Relaxed structures from a DFT study of CH3F adsorbed on bare Co(0001)

They can include metastable forms and reference structures, such as a clean host or a free molecule. Learned potentials proposed many of the starting structures, and made any amorphous part.

A slab (1 C, 64 Co, 1 F and 3 H atoms, net moment 115.3 μB), relaxed in r2SCAN+rVV10 with the first 32 atoms held:
69
Lattice="9.8533 0 0 -4.9267 8.5332 0 0 0 23" pbc="T T F"
Co 0 1.422 5
Co 2.463 1.422 5
Co 4.927 1.422 5
Co 7.39 1.422 5
Co -1.232 3.555 5
Co 1.232 3.555 5
Co 3.695 3.555 5
Co 6.158 3.555 5
Co -2.463 5.689 5
Co 0 5.689 5
Co 2.463 5.689 5
Co 4.927 5.689 5
Co -3.695 7.822 5
Co -1.232 7.822 5
Co 1.232 7.822 5
Co 3.695 7.822 5
Co 1.232 0.711 7.001
Co 3.695 0.711 7.001
Co 6.158 0.711 7.001
Co 8.622 0.711 7.001
Co 0 2.844 7.001
Co 2.463 2.844 7.001
Co 4.927 2.844 7.001
Co 7.39 2.844 7.001
Co -1.232 4.978 7.001
Co 1.232 4.978 7.001
Co 3.695 4.978 7.001
Co 6.158 4.978 7.001
Co -2.463 7.111 7.001
Co 0 7.111 7.001
Co 2.463 7.111 7.001
Co 4.927 7.111 7.001
Co -0.04 1.445 9.063
Co 2.423 1.445 9.063
Co 4.886 1.445 9.062
Co 7.35 1.445 9.062
Co -1.272 3.579 9.062
Co 1.191 3.579 9.062
Co 3.654 3.579 9.062
Co 6.118 3.578 9.061
Co -2.503 5.712 9.062
Co -0.04 5.712 9.063
Co 2.423 5.712 9.063
Co 4.886 5.712 9.062
Co -3.735 7.845 9.063
Co -1.272 7.845 9.063
Co 1.191 7.845 9.062
Co 3.655 7.845 9.062
Co 1.198 0.73 10.99
Co 3.661 0.73 10.989
Co 6.125 0.73 10.988
Co 8.588 0.73 10.989
Co -0.033 2.863 10.99
Co 2.429 2.863 10.99
Co 4.892 2.863 10.987
Co 7.358 2.863 10.987
Co -1.265 4.997 10.989
Co 1.198 4.997 10.99
Co 3.661 4.997 10.989
Co 6.125 4.998 10.987
Co -2.497 7.13 10.99
Co -0.034 7.13 10.99
Co 2.43 7.13 10.99
Co 4.893 7.13 10.99
H 5.292 2.877 13.927
H 7.079 2.992 13.909
H 6.087 4.481 13.993
C 6.157 3.434 14.302
F 6.176 3.366 15.682

A slab (1 C, 64 Co, 1 F and 3 H atoms, net moment 103.8 μB), relaxed in rev-vdW-DF2 with the first 32 atoms held:
69
Lattice="9.8918 0 0 -4.9459 8.5665 0 0 0 23.0897" pbc="T T F"
Co 0 1.428 5.019
Co 2.473 1.428 5.019
Co 4.946 1.428 5.019
Co 7.419 1.428 5.019
Co -1.237 3.569 5.019
Co 1.237 3.569 5.019
Co 3.709 3.569 5.019
Co 6.182 3.569 5.019
Co -2.473 5.711 5.019
Co 0 5.711 5.019
Co 2.473 5.711 5.019
Co 4.946 5.711 5.019
Co -3.709 7.853 5.019
Co -1.237 7.853 5.019
Co 1.237 7.853 5.019
Co 3.709 7.853 5.019
Co 1.237 0.714 7.028
Co 3.709 0.714 7.028
Co 6.182 0.714 7.028
Co 8.656 0.714 7.028
Co 0 2.855 7.028
Co 2.473 2.855 7.028
Co 4.946 2.855 7.028
Co 7.419 2.855 7.028
Co -1.237 4.997 7.028
Co 1.237 4.997 7.028
Co 3.709 4.997 7.028
Co 6.182 4.997 7.028
Co -2.473 7.139 7.028
Co 0 7.139 7.028
Co 2.473 7.139 7.028
Co 4.946 7.139 7.028
Co 0.017 1.418 9.077
Co 2.478 1.418 9.079
Co 4.956 1.422 9.068
Co 7.429 1.423 9.066
Co -1.227 3.563 9.066
Co 1.248 3.564 9.066
Co 3.721 3.562 9.068
Co 6.193 3.563 9.07
Co -2.463 5.704 9.068
Co 0.011 5.705 9.069
Co 2.484 5.705 9.069
Co 4.957 5.704 9.068
Co -1.225 7.846 9.067
Co 1.247 7.846 9.069
Co 3.719 7.845 9.066
Co -3.698 7.853 9.078
Co 3.728 0.709 11.008
Co 6.192 0.71 11.015
Co 8.652 0.709 11.003
Co 0.002 2.86 11.003
Co 2.484 2.86 11.008
Co 4.954 2.852 11.014
Co 7.427 2.851 11.014
Co -1.229 4.991 11.014
Co 1.244 4.993 11.016
Co 3.717 4.993 11.015
Co 6.19 4.991 11.014
Co -2.46 7.125 11.008
Co 0.01 7.133 11.015
Co 2.48 7.134 11.016
Co 4.947 7.127 11.007
Co 1.243 0.71 11.059
F 1.335 0.659 13.572
H 9.255 0.683 14.111
H 0.21 2.277 14.115
C 0.295 1.21 14.359
H 0.567 1.062 15.411

A slab (1 C, 64 Co, 1 F and 3 H atoms, net moment 105.9 μB), relaxed in vdW-DF2 with the first 32 atoms held:
69
Lattice="10.2031 0 0 -5.1016 8.8362 0 0 0 23.8165" pbc="T T F"
Co 0 1.472 5.178
Co 2.55 1.472 5.178
Co 5.102 1.472 5.178
Co 7.652 1.472 5.178
Co -1.276 3.681 5.178
Co 1.276 3.681 5.178
Co 3.826 3.681 5.178
Co 6.377 3.681 5.178
Co -2.55 5.891 5.178
Co 0 5.891 5.178
Co 2.55 5.891 5.178
Co 5.102 5.891 5.178
Co -3.826 8.1 5.178
Co -1.276 8.1 5.178
Co 1.276 8.1 5.178
Co 3.826 8.1 5.178
Co 1.276 0.736 7.25
Co 3.826 0.736 7.25
Co 6.377 0.736 7.25
Co 8.928 0.736 7.25
Co 0 2.945 7.25
Co 2.55 2.945 7.25
Co 5.102 2.945 7.25
Co 7.652 2.945 7.25
Co -1.276 5.155 7.25
Co 1.276 5.155 7.25
Co 3.826 5.155 7.25
Co 6.377 5.155 7.25
Co -2.55 7.363 7.25
Co 0 7.363 7.25
Co 2.55 7.363 7.25
Co 5.102 7.363 7.25
Co 0.019 1.461 9.366
Co 2.559 1.461 9.368
Co 5.114 1.465 9.358
Co 7.665 1.466 9.356
Co -1.264 3.673 9.356
Co 1.289 3.675 9.356
Co 3.84 3.673 9.357
Co 6.39 3.673 9.36
Co -2.538 5.882 9.358
Co 0.013 5.882 9.359
Co 2.564 5.883 9.359
Co 5.115 5.882 9.357
Co -3.813 8.097 9.367
Co -1.262 8.091 9.357
Co 1.288 8.091 9.359
Co 3.838 8.09 9.355
Co 8.927 0.73 11.35
Co 1.284 0.729 11.396
Co 3.846 0.73 11.355
Co 6.389 0.73 11.361
Co 0.005 2.947 11.351
Co 2.563 2.947 11.354
Co 5.112 2.939 11.361
Co 7.663 2.938 11.361
Co -1.265 5.146 11.361
Co 1.285 5.148 11.362
Co 3.835 5.147 11.361
Co 6.387 5.146 11.361
Co -2.536 7.348 11.354
Co 5.105 7.349 11.353
Co 0.012 7.355 11.361
Co 2.56 7.357 11.362
F 1.362 0.594 14.094
H 9.597 0.807 14.633
H 0.402 2.288 14.74
C 0.36 1.216 14.922
H 0.604 0.974 15.954

The free adsorbate (1 C, 1 F and 3 H atoms), relaxed in rev-vdW-DF2:
5
pbc="F F F"
C -0.007 0.024 -0.063
H -0.759 -0.581 -0.587
H 0.961 -0.043 -0.579
H -0.335 1.071 -0.006
F 0.141 -0.471 1.234

The free adsorbate (1 C, 1 F and 3 H atoms), relaxed in vdW-DF2:
5
pbc="F F F"
C -0.009 0.029 -0.076
H -0.756 -0.578 -0.586
H 0.956 -0.042 -0.578
H -0.334 1.066 -0.008
F 0.143 -0.476 1.247
